Relaxed structures: F-43m CdSe(111)A on I222 Ag2BaSnSe4(010)

8 cells of CdSe(111)A on 2 of Ag2BaSnSe4(010), with [10-1] along [001]; the film is strained by −3.4% and −4.6% in the plane and +3.5% along its normal. The learned potential PET-MAD placed the film on the substrate, for up to three pairs of terminations. DFT then relaxed up to 6 Å on each side of the interface, with the rest of the substrate held and the rest of the film rigid, and the same atoms of each slab alone.

The interface (24 Ag, 12 Ba, 56 Cd, 104 Se and 12 Sn atoms), relaxed in r2SCAN+rVV10:
208
Lattice="0 8.3494 0 -14.2779 0 0 0 0 60.48" pbc="T T F"
Se -8.528 1.61 6.693
Se -1.389 1.61 6.693
Se -12.883 6.733 6.699
Se -5.744 6.733 6.699
Sn -14.273 0.002 8.059
Sn -7.134 0.002 8.059
Ag -10.54 1.453 8.234
Ag -3.401 1.453 8.234
Ag -10.865 6.893 8.232
Ag -3.726 6.893 8.232
Ba -7.138 4.172 8.344
Ba 0.001 4.172 8.344
Se -12.731 1.433 9.555
Se -5.592 1.433 9.555
Se -8.678 6.924 9.561
Se -1.539 6.924 9.561
Se -9.234 2.707 10.515
Se -2.095 2.707 10.515
Se -12.181 5.639 10.515
Se -5.042 5.639 10.515
Ba -10.708 0 11.971
Ba -3.57 0 11.971
Ag -7.139 2.683 11.971
Ag 0 2.683 11.971
Sn -10.708 4.175 11.971
Sn -3.57 4.175 11.971
Ag -7.139 5.667 11.971
Ag 0 5.667 11.971
Se -12.173 2.722 13.449
Se -5.034 2.722 13.449
Se -9.244 5.627 13.449
Se -2.105 5.627 13.449
Se -8.604 1.453 14.232
Se -1.465 1.453 14.232
Se -12.813 6.897 14.232
Se -5.674 6.897 14.232
Sn -7.139 0 15.71
Sn 0 0 15.71
Ag -10.708 1.492 15.71
Ag -3.57 1.492 15.71
Ba -7.139 4.175 15.71
Ba 0 4.175 15.71
Ag -10.708 6.858 15.71
Ag -3.57 6.858 15.71
Se -12.813 1.453 17.189
Se -5.674 1.453 17.189
Se -8.604 6.897 17.189
Se -1.465 6.897 17.189
Se -9.244 2.722 17.971
Se -2.105 2.722 17.971
Se -12.173 5.627 17.971
Se -5.034 5.627 17.971
Ba -10.708 0 19.449
Ba -3.57 0 19.449
Ag -7.139 2.683 19.449
Ag 0 2.683 19.449
Sn -10.708 4.175 19.449
Sn -3.57 4.175 19.449
Ag -7.139 5.667 19.449
Ag 0 5.667 19.449
Se -12.173 2.722 20.928
Se -5.034 2.722 20.928
Se -9.244 5.627 20.928
Se -2.105 5.627 20.928
Se -8.604 1.453 21.71
Se -1.465 1.453 21.71
Se -12.813 6.897 21.71
Se -5.674 6.897 21.71
Ag -3.564 1.407 23.098
Ba -7.151 4.178 23.141
Sn -14.221 0.037 23.185
Sn -7.115 0.023 23.171
Ag -10.709 1.429 23.225
Ag -10.74 6.715 23.225
Ag -3.616 6.746 23.226
Ba 0.001 4.136 23.31
Se -5.623 1.587 24.538
Se -8.541 6.821 24.577
Se -1.469 6.969 24.649
Se -12.783 1.395 24.745
Se -9.082 2.572 25.409
Se -12.018 5.42 25.412
Se -4.985 5.548 25.427
Se -1.606 2.921 26.229
Ag -14.263 6.845 26.744
Ba -4.028 0.183 26.911
Sn -10.598 3.923 26.885
Ba -10.377 8.099 26.931
Ag -7.057 2.575 27.042
Ag -7.059 5.883 26.966
Sn -3.43 4.438 27.095
Ag -13.903 4.131 27.559
Se -7.13 0.033 27.986
Se -11.973 2.339 28.36
Se -9.09 5.205 28.49
Se -2.317 6.255 28.467
Se -4.941 3.018 28.581
Se -12.848 6.72 28.86
Cd -6.945 0.216 30.534
Cd -6.819 4.355 30.526
Cd -13.952 4.801 30.547
Cd -13.792 0.168 30.68
Cd -10.525 2.478 30.652
Cd -10.396 6.402 30.711
Cd -3.274 2.485 30.845
Cd -3.329 6.566 30.907
Se -0.731 2.453 31.365
Se -8.077 2.344 31.592
Se -4.54 0.37 31.679
Se -7.937 6.448 31.705
Se -11.402 0.26 31.76
Se -11.678 4.458 31.848
Se -4.528 4.508 31.866
Se -0.927 6.67 31.902
Cd -0.77 2.409 34.197
Cd -4.352 0.313 34.33
Cd -7.926 2.409 34.275
Cd -7.919 6.579 34.33
Cd -11.484 0.32 34.367
Cd -11.481 4.495 34.424
Cd -4.353 4.499 34.449
Cd -0.775 6.577 34.459
Se -9.094 0.318 35.377
Se -1.955 0.318 35.377
Se -12.664 2.406 35.377
Se -5.525 2.406 35.377
Se -9.094 4.493 35.377
Se -1.955 4.493 35.377
Se -12.664 6.58 35.377
Se -5.525 6.58 35.377
Cd -9.108 0.318 38.004
Cd -1.969 0.318 38.004
Cd -12.677 2.405 38.004
Cd -5.538 2.405 38.004
Cd -9.108 4.493 38.004
Cd -1.969 4.493 38.004
Cd -12.677 6.58 38.004
Cd -5.538 6.58 38.004
Se -13.853 0.318 39.03
Se -6.715 0.318 39.03
Se -10.284 2.406 39.03
Se -3.145 2.406 39.03
Se -13.853 4.493 39.03
Se -6.715 4.493 39.03
Se -10.284 6.58 39.03
Se -3.145 6.58 39.03
Cd -13.867 0.318 41.657
Cd -6.728 0.318 41.657
Cd -10.298 2.405 41.657
Cd -3.159 2.405 41.657
Cd -13.867 4.493 41.657
Cd -6.728 4.493 41.657
Cd -10.298 6.58 41.657
Cd -3.159 6.58 41.657
Se -11.474 0.318 42.683
Se -4.335 0.318 42.683
Se -7.904 2.406 42.683
Se -0.765 2.406 42.683
Se -11.474 4.493 42.683
Se -4.335 4.493 42.683
Se -7.904 6.58 42.683
Se -0.765 6.58 42.683
Cd -11.487 0.318 45.31
Cd -4.348 0.318 45.31
Cd -7.918 2.405 45.31
Cd -0.779 2.405 45.31
Cd -11.487 4.493 45.31
Cd -4.348 4.493 45.31
Cd -7.918 6.58 45.31
Cd -0.779 6.58 45.31
Se -9.094 0.318 46.337
Se -1.955 0.318 46.337
Se -12.664 2.406 46.337
Se -5.525 2.406 46.337
Se -9.094 4.493 46.337
Se -1.955 4.493 46.337
Se -12.664 6.58 46.337
Se -5.525 6.58 46.337
Cd -9.09 0.339 48.959
Cd -1.949 0.317 48.96
Cd -12.643 2.413 48.96
Cd -5.509 2.413 48.967
Cd -9.088 4.492 48.96
Cd -1.951 4.514 48.959
Cd -12.648 6.588 48.967
Cd -5.505 6.588 48.96
Se -13.836 0.339 50.003
Se -6.698 0.313 49.999
Se -10.26 2.416 49.952
Se -3.099 2.416 50.001
Se -13.837 4.488 49.999
Se -6.697 4.513 50.003
Se -10.238 6.59 50.001
Se -3.121 6.591 49.952
Cd -6.465 0.701 52.581
Cd -10.253 2.42 52.586
Cd -3.523 2.426 52.594
Cd -6.477 4.123 52.589
Cd -13.604 4.876 52.581
Cd -10.662 6.6 52.594
Cd -3.114 6.595 52.586
Cd -13.616 8.297 52.589
Se -4.251 0.282 53.779
Se -11.402 0.39 53.779
Se -7.928 2.404 53.793
Se -11.39 4.456 53.779
Se -4.263 4.564 53.779
Se -0.789 6.579 53.793

The strained slab of F-43m CdSe(111)A alone (56 Cd and 56 Se atoms), relaxed in r2SCAN+rVV10:
112
Lattice="0 8.3494 0 -14.2779 0 0 0 0 38.4" pbc="T T F"
Se -12.829 6.588 6.717
Se -5.69 6.591 6.719
Cd -13.934 4.836 8.431
Cd -6.805 4.843 8.425
Cd -13.94 8.33 8.435
Cd -6.799 8.338 8.438
Cd -10.82 6.593 8.473
Cd -3.682 6.595 8.479
Cd -10.208 2.419 9.328
Se -7.696 2.415 9.307
Cd -3.07 2.43 9.33
Se -0.553 2.412 9.306
Se -8.389 6.59 9.604
Se -1.248 6.58 9.604
Se -11.661 0.383 9.754
Se -4.516 0.388 9.753
Se -11.659 4.456 9.758
Se -4.528 4.458 9.76
Cd -7.877 2.401 12.103
Cd -0.738 2.4 12.103
Cd -7.933 6.575 12.205
Cd -0.794 6.576 12.206
Cd -11.48 0.305 12.324
Cd -4.341 0.305 12.323
Cd -11.482 4.492 12.328
Cd -4.343 4.492 12.33
Se -9.093 0.313 13.267
Se -1.954 0.313 13.267
Se -12.662 2.401 13.267
Se -5.523 2.401 13.267
Se -9.093 4.488 13.267
Se -1.954 4.488 13.267
Se -12.662 6.575 13.267
Se -5.523 6.575 13.267
Cd -9.106 0.313 15.894
Cd -1.968 0.313 15.894
Cd -12.676 2.4 15.894
Cd -5.537 2.4 15.894
Cd -9.106 4.487 15.894
Cd -1.968 4.487 15.894
Cd -12.676 6.575 15.894
Cd -5.537 6.575 15.894
Se -13.852 0.313 16.92
Se -6.713 0.313 16.92
Se -10.283 2.401 16.92
Se -3.144 2.401 16.92
Se -13.852 4.488 16.92
Se -6.713 4.488 16.92
Se -10.283 6.575 16.92
Se -3.144 6.575 16.92
Cd -13.866 0.313 19.547
Cd -6.727 0.313 19.547
Cd -10.296 2.4 19.547
Cd -3.157 2.4 19.547
Cd -13.866 4.487 19.547
Cd -6.727 4.487 19.547
Cd -10.296 6.575 19.547
Cd -3.157 6.575 19.547
Se -11.473 0.313 20.573
Se -4.334 0.313 20.573
Se -7.903 2.401 20.573
Se -0.764 2.401 20.573
Se -11.473 4.488 20.573
Se -4.334 4.488 20.573
Se -7.903 6.575 20.573
Se -0.764 6.575 20.573
Cd -11.486 0.313 23.2
Cd -4.347 0.313 23.2
Cd -7.917 2.4 23.2
Cd -0.778 2.4 23.2
Cd -11.486 4.487 23.2
Cd -4.347 4.487 23.2
Cd -7.917 6.575 23.2
Cd -0.778 6.575 23.2
Se -9.093 0.313 24.227
Se -1.954 0.313 24.227
Se -12.662 2.401 24.227
Se -5.523 2.401 24.227
Se -9.093 4.488 24.227
Se -1.954 4.488 24.227
Se -12.662 6.575 24.227
Se -5.523 6.575 24.227
Cd -9.089 0.334 26.849
Cd -1.95 4.509 26.849
Cd -1.947 0.312 26.85
Cd -12.642 2.408 26.85
Cd -5.508 2.408 26.857
Cd -9.086 4.487 26.85
Cd -12.647 6.583 26.857
Cd -5.503 6.583 26.85
Se -10.259 2.411 27.841
Se -3.12 6.586 27.841
Se -13.834 0.334 27.893
Se -6.696 0.308 27.889
Se -3.098 2.411 27.891
Se -13.835 4.482 27.889
Se -6.695 4.508 27.893
Se -10.237 6.585 27.891
Cd -6.464 0.696 30.472
Cd -10.252 2.415 30.477
Cd -3.522 2.42 30.484
Cd -6.475 4.118 30.479
Cd -13.602 4.871 30.472
Cd -10.661 6.595 30.484
Cd -3.113 6.59 30.477
Cd -13.614 8.292 30.479
Se -4.249 0.277 31.669
Se -11.401 0.385 31.669
Se -7.927 2.399 31.683
Se -11.388 4.451 31.669
Se -4.262 4.559 31.669
Se -0.788 6.574 31.683

The interface (24 Ag, 12 Ba, 56 Cd, 104 Se and 12 Sn atoms), relaxed in r2SCAN+rVV10:
208
Lattice="0 8.3494 0 -14.2779 0 0 0 0 61.44" pbc="T T F"
Se -8.528 1.61 6.799
Se -1.389 1.61 6.799
Se -12.883 6.733 6.805
Se -5.744 6.733 6.805
Sn -14.273 0.002 8.164
Sn -7.134 0.002 8.164
Ag -10.54 1.453 8.339
Ag -3.401 1.453 8.339
Ag -10.865 6.893 8.337
Ag -3.726 6.893 8.337
Ba -7.138 4.172 8.45
Ba 0.001 4.172 8.45
Se -12.731 1.433 9.661
Se -5.592 1.433 9.661
Se -8.678 6.924 9.666
Se -1.539 6.924 9.666
Se -9.234 2.707 10.621
Se -2.095 2.707 10.621
Se -12.181 5.639 10.621
Se -5.042 5.639 10.621
Ba -10.708 0 12.076
Ba -3.57 0 12.076
Ag -7.139 2.683 12.076
Ag 0 2.683 12.076
Sn -10.708 4.175 12.076
Sn -3.57 4.175 12.076
Ag -7.139 5.667 12.076
Ag 0 5.667 12.076
Se -12.173 2.722 13.555
Se -5.034 2.722 13.555
Se -9.244 5.627 13.555
Se -2.105 5.627 13.555
Se -8.604 1.453 14.337
Se -1.465 1.453 14.337
Se -12.813 6.897 14.337
Se -5.674 6.897 14.337
Sn -7.139 0 15.816
Sn 0 0 15.816
Ag -10.708 1.492 15.816
Ag -3.57 1.492 15.816
Ba -7.139 4.175 15.816
Ba 0 4.175 15.816
Ag -10.708 6.858 15.816
Ag -3.57 6.858 15.816
Se -12.813 1.453 17.294
Se -5.674 1.453 17.294
Se -8.604 6.897 17.294
Se -1.465 6.897 17.294
Se -9.244 2.722 18.076
Se -2.105 2.722 18.076
Se -12.173 5.627 18.076
Se -5.034 5.627 18.076
Ba -10.708 0 19.555
Ba -3.57 0 19.555
Ag -7.139 2.683 19.555
Ag 0 2.683 19.555
Sn -10.708 4.175 19.555
Sn -3.57 4.175 19.555
Ag -7.139 5.667 19.555
Ag 0 5.667 19.555
Se -12.173 2.722 21.034
Se -5.034 2.722 21.034
Se -9.244 5.627 21.034
Se -2.105 5.627 21.034
Se -8.604 1.453 21.816
Se -1.465 1.453 21.816
Se -12.813 6.897 21.816
Se -5.674 6.897 21.816
Sn -14.276 0.002 23.285
Ag -10.685 1.487 23.301
Ag -3.545 1.487 23.316
Ba -7.134 4.17 23.308
Ba -0.002 4.169 23.311
Ag -10.731 6.856 23.31
Ag -3.59 6.856 23.3
Sn -7.142 8.345 23.29
Se -1.478 6.891 24.741
Se -12.787 1.448 24.754
Se -5.653 1.425 24.768
Se -8.626 6.904 24.762
Se -2.036 2.647 25.689
Se -9.177 2.723 25.71
Se -5.07 5.579 25.681
Se -12.252 5.662 25.709
Ba -10.704 0.045 27.023
Ag -14.172 2.735 27.042
Ag -7.014 2.696 27.044
Ag -7.206 5.584 27.027
Ag -0.13 5.625 27.049
Ba -3.528 8.264 27.02
Sn -10.723 4.188 27.15
Sn -3.52 4.142 27.165
Se -4.971 2.546 28.533
Se -9.273 5.801 28.46
Se -12.157 2.641 28.56
Se -2.128 5.679 28.574
Cd -5.401 3.468 31.26
Cd -12.497 3.756 31.264
Cd -9.329 5.715 31.335
Cd -2.199 1.678 31.549
Se -14.164 5.667 31.496
Se -6.697 5.737 31.543
Cd -12.576 7.614 31.508
Se -2.941 7.606 31.491
Cd -5.439 8.012 31.504
Se -10.109 8.146 31.508
Se -13.866 1.532 31.636
Se -7.076 1.568 31.575
Se -10.04 3.314 31.702
Se -2.965 4.057 31.714
Cd -13.869 5.681 34.139
Cd -6.75 1.572 34.203
Cd -6.706 5.727 34.201
Cd -3.083 7.79 34.17
Cd -10.235 7.894 34.166
Cd -13.836 1.547 34.298
Cd -10.27 3.688 34.28
Cd -3.169 3.67 34.306
Se -4.321 1.517 35.223
Se -11.466 5.808 35.215
Se -11.434 1.577 35.284
Se -0.741 3.64 35.283
Se -7.856 3.664 35.285
Se -4.329 5.782 35.277
Se -7.873 7.81 35.258
Se -0.719 7.775 35.258
Cd -11.434 1.566 37.89
Cd -4.295 1.566 37.89
Cd -7.864 3.654 37.89
Cd -0.725 3.654 37.89
Cd -11.434 5.741 37.89
Cd -4.295 5.741 37.89
Cd -7.864 7.829 37.89
Cd -0.725 7.829 37.89
Se -9.041 1.567 38.916
Se -1.902 1.567 38.916
Se -12.61 3.654 38.916
Se -5.471 3.654 38.916
Se -9.041 5.742 38.916
Se -1.902 5.742 38.916
Se -12.61 7.829 38.916
Se -5.471 7.829 38.916
Cd -9.054 1.566 41.543
Cd -1.915 1.566 41.543
Cd -12.624 3.654 41.543
Cd -5.485 3.654 41.543
Cd -9.054 5.741 41.543
Cd -1.915 5.741 41.543
Cd -12.624 7.829 41.543
Cd -5.485 7.829 41.543
Se -13.8 1.567 42.569
Se -6.661 1.567 42.569
Se -10.23 3.654 42.569
Se -3.091 3.654 42.569
Se -13.8 5.742 42.569
Se -6.661 5.742 42.569
Se -10.23 7.829 42.569
Se -3.091 7.829 42.569
Cd -13.813 1.566 45.196
Cd -6.675 1.566 45.196
Cd -10.244 3.654 45.196
Cd -3.105 3.654 45.196
Cd -13.813 5.741 45.196
Cd -6.675 5.741 45.196
Cd -10.244 7.829 45.196
Cd -3.105 7.829 45.196
Se -11.42 1.567 46.222
Se -4.281 1.567 46.222
Se -7.851 3.654 46.222
Se -0.712 3.654 46.222
Se -11.42 5.742 46.222
Se -4.281 5.742 46.222
Se -7.851 7.829 46.222
Se -0.712 7.829 46.222
Cd -11.434 1.566 48.849
Cd -4.295 1.566 48.849
Cd -7.864 3.654 48.849
Cd -0.725 3.654 48.849
Cd -11.434 5.741 48.849
Cd -4.295 5.741 48.849
Cd -7.864 7.829 48.849
Cd -0.725 7.829 48.849
Se -9.035 1.567 49.849
Se -12.607 3.657 49.833
Se -5.468 3.652 49.835
Se -1.896 5.741 49.849
Se -12.607 7.826 49.835
Se -5.468 7.832 49.833
Se -1.905 1.567 49.943
Se -9.044 5.742 49.943
Cd -12.658 3.796 52.449
Cd -5.519 7.971 52.449
Cd -8.83 1.56 52.471
Cd -5.523 3.516 52.453
Cd -1.691 5.735 52.471
Cd -12.662 7.69 52.453
Cd -1.992 1.58 52.595
Cd -9.13 5.754 52.595
Se -13.787 1.569 53.486
Se -6.648 5.744 53.486
Se -10.212 3.582 53.598
Se -3.085 3.732 53.606
Se -3.073 7.757 53.598
Se -10.224 7.907 53.606
Se -6.595 1.565 53.738
Se -13.734 5.739 53.738
Cd -11.484 1.58 54.62
Cd -4.345 5.755 54.62

The strained slab of F-43m CdSe(111)A alone (56 Cd and 56 Se atoms), relaxed in r2SCAN+rVV10:
112
Lattice="0 8.3494 0 -14.2779 0 0 0 0 38.4" pbc="T T F"
Cd -2.197 1.579 7.638
Cd -5.424 3.478 7.637
Cd -12.56 3.839 7.636
Cd -9.336 5.754 7.637
Cd -12.563 7.652 7.637
Cd -5.421 8.014 7.635
Se -13.856 1.572 7.737
Se -7.066 1.57 7.714
Se -10.088 3.345 7.703
Se -2.955 3.985 7.71
Se -14.205 5.745 7.715
Se -6.717 5.747 7.737
Se -2.949 7.52 7.702
Se -10.094 8.159 7.71
Cd -6.722 1.567 10.348
Cd -10.239 3.621 10.339
Cd -3.11 3.691 10.346
Cd -13.861 5.741 10.348
Cd -3.1 7.795 10.339
Cd -10.249 7.866 10.346
Cd -13.837 1.57 10.394
Cd -6.698 5.745 10.395
Se -11.442 1.573 11.415
Se -4.29 1.565 11.352
Se -7.862 3.655 11.416
Se -0.729 3.656 11.416
Se -11.429 5.74 11.352
Se -4.303 5.747 11.415
Se -7.868 7.832 11.416
Se -0.723 7.83 11.416
Cd -11.42 1.566 14.029
Cd -4.281 1.566 14.029
Cd -7.851 3.654 14.029
Cd -0.711 3.654 14.029
Cd -11.42 5.741 14.029
Cd -4.281 5.741 14.029
Cd -7.851 7.828 14.029
Cd -0.711 7.828 14.029
Se -9.027 1.567 15.055
Se -1.888 1.567 15.055
Se -12.596 3.654 15.055
Se -5.457 3.654 15.055
Se -9.027 5.741 15.055
Se -1.888 5.741 15.055
Se -12.596 7.829 15.055
Se -5.457 7.829 15.055
Cd -9.04 1.566 17.682
Cd -1.901 1.566 17.682
Cd -12.61 3.654 17.682
Cd -5.471 3.654 17.682
Cd -9.04 5.741 17.682
Cd -1.901 5.741 17.682
Cd -12.61 7.828 17.682
Cd -5.471 7.828 17.682
Se -13.786 1.567 18.708
Se -6.647 1.567 18.708
Se -10.216 3.654 18.708
Se -3.078 3.654 18.708
Se -13.786 5.741 18.708
Se -6.647 5.741 18.708
Se -10.216 7.829 18.708
Se -3.078 7.829 18.708
Cd -13.8 1.566 21.335
Cd -6.661 1.566 21.335
Cd -10.23 3.654 21.335
Cd -3.091 3.654 21.335
Cd -13.8 5.741 21.335
Cd -6.661 5.741 21.335
Cd -10.23 7.828 21.335
Cd -3.091 7.828 21.335
Se -11.406 1.567 22.361
Se -4.267 1.567 22.361
Se -7.837 3.654 22.361
Se -0.698 3.654 22.361
Se -11.406 5.741 22.361
Se -4.267 5.741 22.361
Se -7.837 7.829 22.361
Se -0.698 7.829 22.361
Cd -11.42 1.566 24.988
Cd -4.281 1.566 24.988
Cd -7.851 3.654 24.988
Cd -0.711 3.654 24.988
Cd -11.42 5.741 24.988
Cd -4.281 5.741 24.988
Cd -7.851 7.828 24.988
Cd -0.711 7.828 24.988
Se -9.021 1.566 25.989
Se -12.594 3.657 25.972
Se -5.454 3.651 25.974
Se -1.882 5.741 25.989
Se -12.593 7.826 25.974
Se -5.455 7.832 25.972
Se -1.891 1.567 26.082
Se -9.03 5.742 26.082
Cd -8.816 1.56 28.61
Cd -5.509 3.515 28.593
Cd -12.644 3.796 28.588
Cd -1.677 5.735 28.61
Cd -12.648 7.69 28.593
Cd -5.505 7.971 28.588
Cd -1.978 1.579 28.734
Cd -9.117 5.754 28.734
Se -13.773 1.569 29.625
Se -6.634 5.744 29.625
Se -10.198 3.582 29.737
Se -3.071 3.732 29.745
Se -3.059 7.756 29.737
Se -10.21 7.907 29.745
Se -6.581 1.565 29.877
Se -13.72 5.739 29.877
Cd -11.47 1.58 30.759
Cd -4.331 5.755 30.759
